Relaxed structures: CdIn4Sb4S

In CdIn4Sb4S, every Cd atom was replaced by Cu, Zn or Hg. Each began in the structure of CdIn4Sb4S, and the atoms and the lattice relaxed within its symmetry.

CdIn4Sb4S (R3m), relaxed in r2SCAN+D3(BJ)+SOC (our DFT code):
{"group": "R3m", "cell": {"a": 4.546, "c": 55.047}, "sites": [["Cd", "3a", 0, 0, 0.9997], ["In", "3a", 0, 0, 0.2055], ["In", "3a", 0, 0, 0.4009], ["In", "3a", 0, 0, 0.6075], ["In", "3a", 0, 0, 0.8032], ["S", "3a", 0, 0, 0.653], ["Sb", "3a", 0, 0, 0.0501], ["Sb", "3a", 0, 0, 0.2569], ["Sb", "3a", 0, 0, 0.4523], ["Sb", "3a", 0, 0, 0.8546]]}

CdIn4Sb4S (R3m), relaxed in TM (VASP):
{"group": "R3m", "cell": {"a": 4.54, "c": 54.922}, "sites": [["Cd", "3a", 0, 0, 0.9997], ["In", "3a", 0, 0, 0.2055], ["In", "3a", 0, 0, 0.4009], ["In", "3a", 0, 0, 0.6076], ["In", "3a", 0, 0, 0.8031], ["S", "3a", 0, 0, 0.6533], ["Sb", "3a", 0, 0, 0.0501], ["Sb", "3a", 0, 0, 0.2569], ["Sb", "3a", 0, 0, 0.4522], ["Sb", "3a", 0, 0, 0.8545]]}

CdIn4Sb4S (R3m), relaxed in HSE06 (our DFT code):
{"group": "R3m", "cell": {"a": 4.569, "c": 55.321}, "sites": [["Cd", "3a", 0, 0, 0.0001], ["In", "3a", 0, 0, 0.2054], ["In", "3a", 0, 0, 0.4011], ["In", "3a", 0, 0, 0.6073], ["In", "3a", 0, 0, 0.8032], ["S", "3a", 0, 0, 0.6526], ["Sb", "3a", 0, 0, 0.0504], ["Sb", "3a", 0, 0, 0.2567], ["Sb", "3a", 0, 0, 0.4524], ["Sb", "3a", 0, 0, 0.8546]]}

CdIn4Sb4S (R3m), relaxed in HISS (our DFT code):
{"group": "R3m", "cell": {"a": 4.536, "c": 54.974}, "sites": [["Cd", "3a", 0, 0, 0.0001], ["In", "3a", 0, 0, 0.2054], ["In", "3a", 0, 0, 0.4011], ["In", "3a", 0, 0, 0.6072], ["In", "3a", 0, 0, 0.8032], ["S", "3a", 0, 0, 0.6525], ["Sb", "3a", 0, 0, 0.0505], ["Sb", "3a", 0, 0, 0.2567], ["Sb", "3a", 0, 0, 0.4525], ["Sb", "3a", 0, 0, 0.8546]]}

CdIn4Sb4S (R3m), relaxed in AM05 (SIESTA):
{"group": "R3m", "cell": {"a": 4.565, "c": 55.283}, "sites": [["Cd", "3a", 0, 0, 0.9997], ["In", "3a", 0, 0, 0.2055], ["In", "3a", 0, 0, 0.4008], ["In", "3a", 0, 0, 0.6078], ["In", "3a", 0, 0, 0.8031], ["S", "3a", 0, 0, 0.6535], ["Sb", "3a", 0, 0, 0.0499], ["Sb", "3a", 0, 0, 0.2569], ["Sb", "3a", 0, 0, 0.4521], ["Sb", "3a", 0, 0, 0.8545]]}

CuIn4Sb4S (R3m), unstable to distortion according to a learned potential, relaxed in HSE06 (our DFT code):
{"group": "R3m", "cell": {"a": 4.489, "c": 54.272}, "sites": [["Cu", "3a", 0, 0, 0.9972], ["In", "3a", 0, 0, 0.2074], ["In", "3a", 0, 0, 0.398], ["In", "3a", 0, 0, 0.6125], ["In", "3a", 0, 0, 0.8027], ["S", "3a", 0, 0, 0.6573], ["Sb", "3a", 0, 0, 0.0448], ["Sb", "3a", 0, 0, 0.2591], ["Sb", "3a", 0, 0, 0.4502], ["Sb", "3a", 0, 0, 0.8547]]}

CuIn4Sb4S (R3m), unstable to distortion according to a learned potential, relaxed in AM05 (SIESTA):
{"group": "R3m", "cell": {"a": 4.471, "c": 54.393}, "sites": [["Cu", "3a", 0, 0, 0.0032], ["In", "3a", 0, 0, 0.1973], ["In", "3a", 0, 0, 0.3871], ["In", "3a", 0, 0, 0.6023], ["In", "3a", 0, 0, 0.7923], ["S", "3a", 0, 0, 0.3419], ["Sb", "3a", 0, 0, 0.1453], ["Sb", "3a", 0, 0, 0.5502], ["Sb", "3a", 0, 0, 0.7407], ["Sb", "3a", 0, 0, 0.9559]]}

ZnIn4Sb4S (R3m), unstable to distortion according to a learned potential, relaxed in HISS (our DFT code):
{"group": "R3m", "cell": {"a": 4.505, "c": 54.203}, "sites": [["In", "3a", 0, 0, 0.1975], ["In", "3a", 0, 0, 0.391], ["In", "3a", 0, 0, 0.6007], ["In", "3a", 0, 0, 0.7941], ["S", "3a", 0, 0, 0.3451], ["Sb", "3a", 0, 0, 0.1455], ["Sb", "3a", 0, 0, 0.5488], ["Sb", "3a", 0, 0, 0.7422], ["Sb", "3a", 0, 0, 0.9518], ["Zn", "3a", 0, 0, 0.9994]]}

ZnIn4Sb4S (R3m), unstable to distortion according to a learned potential, relaxed in AM05 (SIESTA):
{"group": "R3m", "cell": {"a": 4.525, "c": 54.561}, "sites": [["In", "3a", 0, 0, 0.2061], ["In", "3a", 0, 0, 0.3989], ["In", "3a", 0, 0, 0.6097], ["In", "3a", 0, 0, 0.8024], ["S", "3a", 0, 0, 0.656], ["Sb", "3a", 0, 0, 0.0475], ["Sb", "3a", 0, 0, 0.2581], ["Sb", "3a", 0, 0, 0.4508], ["Sb", "3a", 0, 0, 0.8544], ["Zn", "3a", 0, 0, 0.9998]]}

HgIn4Sb4S (R3m), relaxed in r2SCAN+D3(BJ)+SOC (our DFT code):
{"group": "R3m", "cell": {"a": 4.558, "c": 54.936}, "sites": [["Hg", "3a", 0, 0, 0.0006], ["In", "3a", 0, 0, 0.2055], ["In", "3a", 0, 0, 0.4008], ["In", "3a", 0, 0, 0.6074], ["In", "3a", 0, 0, 0.8032], ["S", "3a", 0, 0, 0.6526], ["Sb", "3a", 0, 0, 0.0503], ["Sb", "3a", 0, 0, 0.2568], ["Sb", "3a", 0, 0, 0.4522], ["Sb", "3a", 0, 0, 0.8545]]}

HgIn4Sb4S (R3m), relaxed in TM (VASP):
{"group": "R3m", "cell": {"a": 4.56, "c": 54.849}, "sites": [["Hg", "3a", 0, 0, 0.9994], ["In", "3a", 0, 0, 0.1968], ["In", "3a", 0, 0, 0.3929], ["In", "3a", 0, 0, 0.5991], ["In", "3a", 0, 0, 0.7945], ["S", "3a", 0, 0, 0.3475], ["Sb", "3a", 0, 0, 0.1455], ["Sb", "3a", 0, 0, 0.5477], ["Sb", "3a", 0, 0, 0.7433], ["Sb", "3a", 0, 0, 0.9495]]}

HgIn4Sb4S (R3m), relaxed in HSE06 (our DFT code):
{"group": "R3m", "cell": {"a": 4.582, "c": 55.226}, "sites": [["Hg", "3a", 0, 0, 0.999], ["In", "3a", 0, 0, 0.1968], ["In", "3a", 0, 0, 0.3929], ["In", "3a", 0, 0, 0.599], ["In", "3a", 0, 0, 0.7946], ["S", "3a", 0, 0, 0.3478], ["Sb", "3a", 0, 0, 0.1455], ["Sb", "3a", 0, 0, 0.5476], ["Sb", "3a", 0, 0, 0.7434], ["Sb", "3a", 0, 0, 0.9494]]}

HgIn4Sb4S (R3m), relaxed in HISS (our DFT code):
{"group": "R3m", "cell": {"a": 4.549, "c": 54.838}, "sites": [["Hg", "3a", 0, 0, 0.9989], ["In", "3a", 0, 0, 0.1968], ["In", "3a", 0, 0, 0.393], ["In", "3a", 0, 0, 0.5989], ["In", "3a", 0, 0, 0.7947], ["S", "3a", 0, 0, 0.3479], ["Sb", "3a", 0, 0, 0.1456], ["Sb", "3a", 0, 0, 0.5476], ["Sb", "3a", 0, 0, 0.7435], ["Sb", "3a", 0, 0, 0.9493]]}

HgIn4Sb4S (R3m), relaxed in AM05 (SIESTA):
{"group": "R3m", "cell": {"a": 4.569, "c": 55.129}, "sites": [["Hg", "3a", 0, 0, 0], ["In", "3a", 0, 0, 0.2056], ["In", "3a", 0, 0, 0.4006], ["In", "3a", 0, 0, 0.6079], ["In", "3a", 0, 0, 0.803], ["S", "3a", 0, 0, 0.6534], ["Sb", "3a", 0, 0, 0.0498], ["Sb", "3a", 0, 0, 0.257], ["Sb", "3a", 0, 0, 0.452], ["Sb", "3a", 0, 0, 0.8545]]}

CuIn4Sb4S (R3m), held on the lattice of CdIn4Sb4S, relaxed in HSE06 (our DFT code):
{"group": "R3m", "cell": {"a": 4.569, "c": 55.301}, "sites": [["Cu", "3a", 0, 0, 0.9979], ["In", "3a", 0, 0, 0.2072], ["In", "3a", 0, 0, 0.3982], ["In", "3a", 0, 0, 0.6122], ["In", "3a", 0, 0, 0.8027], ["S", "3a", 0, 0, 0.6563], ["Sb", "3a", 0, 0, 0.0453], ["Sb", "3a", 0, 0, 0.2588], ["Sb", "3a", 0, 0, 0.4505], ["Sb", "3a", 0, 0, 0.8547]]}

CuIn4Sb4S (R3m), held on the lattice of CdIn4Sb4S, relaxed in AM05 (SIESTA):
{"group": "R3m", "cell": {"a": 4.567, "c": 55.266}, "sites": [["Cu", "3a", 0, 0, 0.0024], ["In", "3a", 0, 0, 0.1974], ["In", "3a", 0, 0, 0.3876], ["In", "3a", 0, 0, 0.6023], ["In", "3a", 0, 0, 0.7926], ["S", "3a", 0, 0, 0.3426], ["Sb", "3a", 0, 0, 0.1452], ["Sb", "3a", 0, 0, 0.5499], ["Sb", "3a", 0, 0, 0.7408], ["Sb", "3a", 0, 0, 0.9554]]}
